Relaxed surfaces of Re2W2Al3 (I4/mmm)

Miller indices refer to the conventional cell with roughly a = 3.1 Å, c = 21.6 Å. A slab's termination, or an adsorbate's site, needn't be the most stable one. Unless it was free, the lattice is the bulk crystal's, which may come from another functional.

A (001) slab (6 Al, 4 Re and 4 W atoms), relaxed in r2SCAN:
14
Lattice="3.1292 0 0 0 3.1292 0 0 0 34.1979" pbc="T T F"
Al 0 0 7.422
Re 1.565 1.565 8.799
W 0 0 10.265
Al 1.565 1.565 11.859
W 0 0 13.443
Re 1.565 1.565 14.923
Al 0 0 16.34
Al 1.565 1.565 17.858
Re 0 0 19.275
W 1.565 1.565 20.755
Al 0 0 22.339
W 1.565 1.565 23.933
Re 0 0 25.399
Al 1.565 1.565 26.776
